Relaxed surfaces of Ba2YO4 (I4/mmm)

Miller indices refer to the conventional cell with roughly a = 4.4 Å, c = 13.6 Å. A slab's termination, or an adsorbate's site, needn't be the most stable one. Unless it was free, the lattice is the bulk crystal's, which may come from another functional.

A (001) slab (4 Ba, 8 O and 2 Y atoms, net moment 2 μB), relaxed in RPBE:
14
Lattice="4.4845 0 0 0 4.4845 0 0 0 27.1756" pbc="T T F"
O 0.547 4.471 7.883
Ba 1.984 2.229 8.279
O 2.078 4.471 9.876
O 4.266 2.229 10.055
Y 4.339 4.471 10.2
Ba 2.375 2.229 12.216
O 4.024 4.471 12.429
O 2.555 2.229 14.765
Ba 4.172 4.471 14.977
Y 2.2 2.229 16.985
O 2.197 4.471 17.109
O 4.446 2.229 17.346
Ba 4.354 4.471 18.911
O 2.902 2.229 19.293

A (001) slab with N added as an adsorbate (8 Ba, 1 N, 16 O and 4 Y atoms, net moment 2.3 μB), relaxed in RPBE with the first 18 atoms held:
29
Lattice="4.4845 4.4845 0 -4.4845 4.4845 0 0 0 27.1756" pbc="T T F"
O -3.937 4.471 6.633
O 0.547 4.471 6.633
Ba 1.984 2.229 7.029
Ba 1.984 6.713 7.029
O -2.407 4.471 8.626
O 2.078 4.471 8.626
O -0.218 2.229 8.805
O -0.218 6.713 8.805
Y -0.146 4.471 8.95
Y 4.339 4.471 8.95
Ba -2.109 2.229 10.966
Ba -2.109 6.713 10.966
O -0.46 4.471 11.179
O 4.024 4.471 11.179
O -1.929 2.229 13.515
O -1.929 6.713 13.515
Ba -0.313 4.471 13.727
Ba 4.172 4.471 13.727
Y 2.217 2.232 15.65
Y 2.217 6.71 15.65
O 2.195 4.471 15.817
O -2.24 4.471 16.129
O -0.026 2.211 16.196
O -0.026 6.731 16.196
Ba 0.056 4.471 17.665
Ba 4.416 4.471 17.684
O 2.235 3.346 18.893
O 2.235 5.596 18.893
N 2.219 4.471 19.673

A (001) slab (8 Ba, 16 O and 4 Y atoms, net moment 4 μB), relaxed in RPBE with the first 18 atoms held:
28
Lattice="4.4845 4.4845 0 -4.4845 4.4845 0 0 0 27.1756" pbc="T T F"
O -3.937 4.471 6.633
O 0.547 4.471 6.633
Ba 1.984 2.229 7.029
Ba 1.984 6.713 7.029
O -2.407 4.471 8.626
O 2.078 4.471 8.626
O -0.218 2.229 8.805
O -0.218 6.713 8.805
Y -0.146 4.471 8.95
Y 4.339 4.471 8.95
Ba -2.109 2.229 10.966
Ba -2.109 6.713 10.966
O -0.46 4.471 11.179
O 4.024 4.471 11.179
O -1.929 2.229 13.515
O -1.929 6.713 13.515
Ba -0.313 4.471 13.727
Ba 4.172 4.471 13.727
Y 2.2 2.232 15.735
Y 2.2 6.71 15.735
O -2.255 4.471 15.86
O 2.155 4.471 15.855
O -0.041 2.198 16.098
O -0.041 6.744 16.098
Ba -0.136 4.471 17.651
Ba 4.359 4.471 17.673
O -1.585 2.222 18.045
O -1.585 6.72 18.045

A (001) slab (8 Ba, 16 O and 4 Y atoms, net moment 4 μB), relaxed in RPBE with the first 18 atoms held:
28
Lattice="4.4845 4.4845 0 -4.4845 4.4845 0 0 0 27.1756" pbc="T T F"
O -3.937 4.471 6.633
O 0.547 4.471 6.633
Ba 1.984 2.229 7.029
Ba 1.984 6.713 7.029
O -2.407 4.471 8.626
O 2.078 4.471 8.626
O -0.218 2.229 8.805
O -0.218 6.713 8.805
Y -0.146 4.471 8.95
Y 4.339 4.471 8.95
Ba -2.109 2.229 10.966
Ba -2.109 6.713 10.966
O -0.46 4.471 11.179
O 4.024 4.471 11.179
O -1.929 2.229 13.515
O -1.929 6.713 13.515
Ba -0.313 4.471 13.727
Ba 4.172 4.471 13.727
O 1.852 4.471 15.675
Y -2.276 2.278 15.783
Y -2.276 6.664 15.783
O -0.023 1.823 15.882
O -0.023 7.119 15.882
O -1.827 4.471 16.004
Ba 0.186 4.471 17.766
Ba 4.212 4.471 17.758
O 2.181 2.758 17.997
O 2.181 6.184 17.997

A (102) slab (12 Ba, 24 O and 6 Y atoms, net moment 2 μB), relaxed in r2SCAN:
42
Lattice="4.3919 0 0 0 15.9793 0 0 0 26.5545" pbc="T T F"
O 0 4.424 8.052
Ba 0 7.223 8.192
O 0 13.262 8.425
O 0 14.6 8.484
Y 2.196 4.366 8.577
O 2.196 6.379 9.258
Ba 0 1.201 9.721
O 0 8.816 9.893
Ba 2.196 13.751 10.046
O 2.196 3.137 10.237
Y 0 10.962 10.594
O 2.196 11.069 10.561
O 2.196 0.2 10.807
Ba 2.196 8.316 11.295
O 0 13.071 11.557
Ba 0 4.648 11.778
O 0 1.936 12.197
Y 2.196 1.944 12.294
O 0 10.116 12.554
Ba 0 15.114 13.186
O 2.196 3.987 13.3
O 0 6.704 13.255
Ba 2.196 11.557 13.368
O 2.196 0.575 14.001
Y 0 8.746 14.261
O 2.196 8.755 14.357
Ba 2.196 6.043 14.776
O 2.196 13.599 14.998
Ba 0 2.375 15.259
O 0 10.491 15.748
O 0 15.601 15.993
Y 2.196 15.709 15.961
O 0 7.554 16.317
Ba 0 12.919 16.509
O 2.196 1.874 16.661
Ba 2.196 9.49 16.834
O 0 4.312 17.296
Y 0 6.325 17.978
O 2.196 12.071 18.07
O 2.196 13.408 18.13
Ba 2.196 3.468 18.363
O 2.196 6.267 18.502

A (103) slab (16 Ba, 32 O and 8 Y atoms, net moment 4 μB), relaxed in r2SCAN with the first 22 atoms held:
56
Lattice="8.7837 0 0 -2.1959 9.3779 0 0 0 28.3028" pbc="T T F"
Ba 0 9.186 12.359
Ba 4.392 9.186 12.359
O 0 6.293 12.589
Y 2.196 6.293 12.589
O 4.392 6.293 12.589
Y 6.588 6.293 12.589
Ba 0 3.399 12.818
Ba 4.392 3.399 12.818
O 2.196 1.603 14.131
O 6.588 1.603 14.131
O 2.196 4.75 14.151
O 6.588 4.75 14.151
O 2.196 7.897 14.172
O 6.588 7.897 14.172
Ba 0 6.101 15.484
Ba 4.392 6.101 15.484
O 0 3.207 15.714
Y 2.196 3.207 15.714
O 4.392 3.207 15.714
Y 6.588 3.207 15.714
Ba 0 0.314 15.944
Ba 4.392 0.314 15.944
O -0.001 2.363 8.106
O -0.007 3.673 8.348
O 4.404 3.921 8.745
O 4.379 9.206 9.108
O 0.023 9.304 9.086
Ba 2.395 2.75 9.437
Ba 6.397 2.728 9.452
Y 2.192 9.215 9.485
Y -2.187 9.368 9.48
Ba 4.439 6.165 9.835
Ba -0.032 6.062 9.943
O 6.644 7.575 10.631
O 2.152 7.511 10.654
O 4.408 1.345 10.972
O -0.024 1.282 11.12
O 2.03 4.527 11.115
O 6.736 4.575 11.069
O 2.047 4.926 17.234
O 6.754 4.973 17.188
O 0.024 8.219 17.183
O 4.376 8.155 17.331
O 6.631 1.99 17.648
O 2.14 1.925 17.672
Ba 0.032 3.439 18.36
Ba 4.344 3.336 18.468
Y 2.187 0.132 18.823
Y 6.592 0.285 18.818
Ba 2.387 6.772 18.851
Ba 6.389 6.75 18.866
O -0.023 0.196 19.217
O 4.405 0.294 19.195
O 4.38 5.579 19.558
O 0.007 5.827 19.954
O 0.001 7.137 20.197

A (001) slab (4 Ba, 8 O and 2 Y atoms, net moment 2 μB), relaxed in r2SCAN:
14
Lattice="4.3919 0 0 0 4.3919 0 0 0 26.983" pbc="T T F"
O 0.503 4.379 7.873
Ba 2.073 2.183 8.287
O 2.077 4.379 9.806
O 4.202 2.183 10.046
Y 4.279 4.379 10.209
Ba 1.94 2.183 12.135
O 0.222 4.379 12.391
O 2.417 2.183 14.606
Ba 4.135 4.379 14.861
Y 2.082 2.183 16.788
O 2.005 4.379 16.952
O 4.272 2.183 17.192
Ba 4.267 4.379 18.71
O 2.697 2.183 19.124

A (001) slab (6 Ba, 12 O and 3 Y atoms, net moment 3 μB), relaxed in r2SCAN:
21
Lattice="4.3919 0 0 0 4.3919 0 0 0 33.6572" pbc="T T F"
O 0.536 0 7.837
Ba 2.107 2.196 8.254
O 2.119 0 9.768
O 4.277 2.196 10.007
Y 4.317 0 10.18
Ba 1.948 2.196 12.12
O 0.246 0 12.351
O 2.184 2.196 14.565
Ba 4.326 0 14.923
O 2.109 0 16.828
Y 2.141 2.196 16.828
O 4.336 2.196 16.828
Ba 4.324 0 18.735
O 2.188 2.196 19.092
O 0.246 0 21.306
Ba 1.947 2.196 21.537
Y 4.315 0 23.478
O 4.276 2.196 23.65
O 2.118 0 23.89
Ba 2.106 2.196 25.403
O 0.535 0 25.82

A (110) slab (8 Ba, 16 O and 4 Y atoms, net moment 4 μB), relaxed in r2SCAN with the first 12 atoms held:
28
Lattice="6.211 0 0 -3.1055 6.6743 0 0 0 28.222" pbc="T T F"
Y 3.106 0 12.558
Ba 0 1.898 12.558
O 3.106 2.254 12.558
O 0 4.42 12.558
Ba 3.106 4.777 12.558
O 1.553 0 14.111
O 4.658 0 14.111
Y 0 0 15.664
Ba 3.106 1.898 15.664
O 0 2.254 15.664
O 3.106 4.42 15.664
Ba 0 4.777 15.664
O 2.14 0 8.4
Y 0.08 0 9.403
O -0.397 2.147 9.579
O 2.709 4.527 9.579
Ba 3.188 2.066 9.732
Ba 0.083 4.609 9.732
O 1.575 0 10.88
O 4.688 0 10.922
O 1.582 0 17.3
O 4.68 0 17.342
Ba 0.083 2.066 18.49
Ba 3.188 4.609 18.49
O 2.709 2.147 18.643
O -0.397 4.527 18.643
Y 3.185 0 18.819
O 5.246 0 19.822

A (001) slab with H added as an adsorbate (8 Ba, 1 H, 16 O and 4 Y atoms, net moment 3 μB), relaxed in RPBE with the first 18 atoms held:
29
Lattice="4.4845 4.4845 0 -4.4845 4.4845 0 0 0 27.1756" pbc="T T F"
O -3.937 4.471 6.633
O 0.547 4.471 6.633
Ba 1.984 2.229 7.029
Ba 1.984 6.713 7.029
O -2.407 4.471 8.626
O 2.078 4.471 8.626
O -0.218 2.229 8.805
O -0.218 6.713 8.805
Y -0.146 4.471 8.95
Y 4.339 4.471 8.95
Ba -2.109 2.229 10.966
Ba -2.109 6.713 10.966
O -0.46 4.471 11.179
O 4.024 4.471 11.179
O -1.929 2.229 13.515
O -1.929 6.713 13.515
Ba -0.313 4.471 13.727
Ba 4.172 4.471 13.727
Y -2.236 6.713 15.716
Y 2.196 6.714 15.736
O -2.229 4.484 15.916
O 2.256 4.458 15.917
O -0.006 6.713 16.036
O 0.003 2.23 16.078
Ba -0.127 4.483 17.622
Ba 4.357 4.461 17.622
O -1.533 2.229 18.034
O -1.808 6.711 18.372
H 2.114 2.228 19.162

A (001) slab with H added as an adsorbate (8 Ba, 1 H, 16 O and 4 Y atoms, net moment 3 μB), relaxed in RPBE with the first 18 atoms held:
29
Lattice="4.4845 4.4845 0 -4.4845 4.4845 0 0 0 27.1756" pbc="T T F"
O -3.937 4.471 6.633
O 0.547 4.471 6.633
Ba 1.984 2.229 7.029
Ba 1.984 6.713 7.029
O -2.407 4.471 8.626
O 2.078 4.471 8.626
O -0.218 2.229 8.805
O -0.218 6.713 8.805
Y -0.146 4.471 8.95
Y 4.339 4.471 8.95
Ba -2.109 2.229 10.966
Ba -2.109 6.713 10.966
O -0.46 4.471 11.179
O 4.024 4.471 11.179
O -1.929 2.229 13.515
O -1.929 6.713 13.515
Ba -0.313 4.471 13.727
Ba 4.172 4.471 13.727
Y -2.256 2.263 15.735
Y -2.25 6.704 15.714
O -2.187 4.486 15.928
O 0.023 2.239 16.006
O 2.235 4.48 15.982
O -0.006 6.782 16.023
Ba 0.022 0.122 17.62
Ba -0.005 4.602 17.622
O 2.252 5.957 18.045
O -2.236 6.201 18.388
H 2.253 2.262 19.189
